Relaxed surfaces of Y2CO (I41/amd)

Miller indices refer to the conventional cell with roughly a = 5.0 Å, c = 10.0 Å. A slab's termination, or an adsorbate's site, needn't be the most stable one. Unless it was free, the lattice is the bulk crystal's, which may come from another functional.

A (100) slab (6 C, 6 O and 12 Y atoms), relaxed in RPBE:
24
Lattice="4.9867 0 0 0 10.1045 0 0 0 20.2867" pbc="T T F"
Y 1.247 1.195 7.659
C 3.74 1.305 7.727
C 1.247 8.8 7.727
Y 3.74 8.91 7.659
Y 3.74 3.721 7.76
O 1.247 3.845 7.758
O 3.74 6.259 7.758
Y 1.247 6.383 7.76
O 1.247 1.24 10.143
Y 3.74 1.279 10.143
Y 1.247 3.809 10.143
C 3.74 3.779 10.143
C 1.247 6.326 10.143
Y 3.74 6.295 10.143
Y 1.247 8.825 10.143
O 3.74 8.865 10.143
Y 3.74 3.721 12.526
O 1.247 3.845 12.528
O 3.74 6.259 12.528
Y 1.247 6.383 12.526
Y 1.247 1.195 12.628
C 3.74 1.305 12.559
C 1.247 8.8 12.559
Y 3.74 8.91 12.628

A (100) slab with N added as an adsorbate (6 C, 1 N, 6 O and 12 Y atoms), relaxed in RPBE with the first 16 atoms held:
25
Lattice="4.9867 0 0 0 10.1045 0 0 0 20.2867" pbc="T T F"
Y 1.247 1.195 6.409
Y 3.74 8.91 6.409
C 3.74 1.305 6.477
Y 3.74 3.721 6.51
O 1.247 3.845 6.508
O 3.74 6.259 6.508
Y 1.247 6.383 6.51
C 1.247 8.8 6.477
O 1.247 1.24 8.893
Y 3.74 1.279 8.893
Y 1.247 3.809 8.893
C 3.74 3.779 8.893
C 1.247 6.326 8.893
Y 3.74 6.295 8.893
Y 1.247 8.825 8.893
O 3.74 8.865 8.893
C 1.227 8.803 11.242
Y 1.276 1.291 11.349
Y 3.752 3.728 11.268
O 1.247 3.814 11.288
O 3.773 6.193 11.289
Y 1.211 6.296 11.32
C 3.763 1.283 11.361
Y 3.708 8.917 11.456
N 1.577 8.417 12.459

A (100) slab with N added as an adsorbate (6 C, 1 N, 6 O and 12 Y atoms), relaxed in RPBE with the first 16 atoms held:
25
Lattice="4.9867 0 0 0 10.1045 0 0 0 20.2867" pbc="T T F"
Y 1.247 1.195 6.409
Y 3.74 8.91 6.409
C 3.74 1.305 6.477
Y 3.74 3.721 6.51
O 1.247 3.845 6.508
O 3.74 6.259 6.508
Y 1.247 6.383 6.51
C 1.247 8.8 6.477
O 1.247 1.24 8.893
Y 3.74 1.279 8.893
Y 1.247 3.809 8.893
C 3.74 3.779 8.893
C 1.247 6.326 8.893
Y 3.74 6.295 8.893
Y 1.247 8.825 8.893
O 3.74 8.865 8.893
C 1.244 8.807 11.181
Y 3.744 3.736 11.269
O 1.239 3.873 11.29
O 3.72 6.212 11.325
Y 1.259 6.312 11.294
Y 1.248 1.235 11.427
C 3.737 1.283 11.374
Y 3.738 8.987 11.557
N 1.258 8.887 12.495

A (001) slab (6 C, 6 O and 12 Y atoms), relaxed in r2SCAN:
24
Lattice="4.943 0 0 0 4.943 0 0 0 27.8482" pbc="T T F"
Y 0 1.236 7.746
O 2.472 1.236 7.802
C 0 3.707 7.78
Y 2.472 3.707 7.753
O 0 1.236 10.085
Y 2.472 1.236 10.214
Y 0 3.707 10.154
C 2.472 3.707 10.187
Y 2.472 3.707 12.629
Y 0 1.236 12.731
C 2.472 1.236 12.683
O 0 3.707 12.674
Y 2.472 1.236 15.117
C 0 1.236 15.165
Y 0 3.707 15.22
O 2.472 3.707 15.174
Y 0 1.236 17.634
C 0 3.707 17.662
Y 2.472 3.707 17.694
O 2.472 1.236 17.763
O 0 1.236 20.046
Y 2.472 1.236 20.102
Y 0 3.707 20.095
C 2.472 3.707 20.068

A (100) slab (10 C, 10 O and 20 Y atoms), relaxed in r2SCAN:
40
Lattice="4.943 0 0 0 9.9809 0 0 0 25.1861" pbc="T T F"
Y 1.236 1.197 7.652
C 3.707 1.295 7.738
Y 3.707 3.7 7.746
Y 1.236 6.281 7.746
C 1.236 8.686 7.738
Y 3.707 8.784 7.652
O 1.236 3.799 7.767
O 3.707 6.182 7.767
O 1.236 1.235 10.103
Y 3.707 1.269 10.109
C 3.707 3.74 10.101
Y 1.236 3.768 10.128
C 1.236 6.241 10.101
Y 3.707 6.213 10.128
Y 1.236 8.712 10.109
O 3.707 8.746 10.103
Y 1.236 1.206 12.593
C 3.707 1.249 12.593
O 1.236 3.741 12.593
Y 3.707 3.689 12.593
O 3.707 6.24 12.593
Y 1.236 6.292 12.593
C 1.236 8.732 12.593
Y 3.707 8.775 12.593
O 1.236 1.235 15.083
Y 3.707 1.269 15.077
C 3.707 3.74 15.085
Y 1.236 3.768 15.058
C 1.236 6.241 15.085
Y 3.707 6.213 15.058
Y 1.236 8.712 15.077
O 3.707 8.746 15.083
C 3.707 1.295 17.448
Y 3.707 3.7 17.44
O 1.236 3.799 17.419
O 3.707 6.182 17.419
Y 1.236 6.281 17.44
C 1.236 8.686 17.448
Y 1.236 1.197 17.534
Y 3.707 8.784 17.534

A (101) slab (6 C, 6 O and 12 Y atoms), relaxed in r2SCAN:
24
Lattice="4.943 0 0 -2.4715 5.5689 0 0 0 27.4813" pbc="T T F"
Y 1.236 0.182 7.775
O 3.707 0.206 7.864
C 1.236 2.16 8.857
Y 3.707 2.201 8.867
Y 1.236 4.427 9.701
C -1.236 4.53 9.78
Y 1.236 1.146 11.002
O 3.707 1.211 11.008
O 1.236 3.396 12.084
Y -1.236 3.451 12.092
C 1.236 0.052 13.194
Y 3.707 0.09 13.186
Y 1.236 2.273 14.295
C 3.707 2.311 14.287
Y -1.236 4.481 15.389
O 1.236 4.536 15.398
O 1.236 1.152 16.473
Y 3.707 1.217 16.48
C -1.236 3.402 17.702
Y 1.236 3.505 17.781
Y 1.236 0.162 18.614
C 3.707 0.203 18.625
O 1.236 2.157 19.617
Y 3.707 2.18 19.707

A (105) slab (12 C, 12 O and 24 Y atoms), relaxed in r2SCAN:
48
Lattice="4.943 0 0 -2.4715 13.3272 0 0 0 25.9429" pbc="T T F"
Y 3.707 2.158 7.776
O 1.236 2.109 7.882
C -1.236 7.656 8.226
Y 1.236 7.655 8.168
Y 1.236 0.03 8.686
C 3.707 0.091 8.687
O 1.236 5.612 9.216
Y 3.707 5.62 9.209
O -1.236 11.221 9.644
Y 1.236 11.162 9.567
C 3.707 3.259 9.841
Y 1.236 3.32 9.887
Y -1.236 8.892 10.19
C 1.236 8.811 10.345
O 1.236 0.934 10.871
Y 3.707 0.976 10.915
O 3.707 6.442 11.37
Y 1.236 6.537 11.413
C 1.236 12.004 11.801
Y -1.236 12.022 11.865
C 1.236 4.176 12.286
Y 3.707 4.152 12.279
Y 1.236 9.695 12.666
O -1.236 9.725 12.79
O 3.707 1.91 13.153
Y 1.236 1.94 13.277
Y -1.236 7.484 13.664
C 1.236 7.459 13.657
Y 1.236 12.94 14.078
C -1.236 12.959 14.142
Y 1.236 5.098 14.53
O 3.707 5.194 14.572
Y -1.236 10.659 15.028
O 1.236 10.701 15.072
C 1.236 2.824 15.598
Y 3.707 2.743 15.753
Y 1.236 8.315 16.056
C -1.236 8.376 16.102
O 3.707 0.414 16.299
Y 1.236 0.473 16.376
O 1.236 6.023 16.726
Y 3.707 6.015 16.734
C -1.236 11.544 17.256
Y 1.236 11.605 17.257
C 3.707 3.979 17.717
Y 1.236 3.98 17.775
O 1.236 9.527 18.061
Y -1.236 9.477 18.167
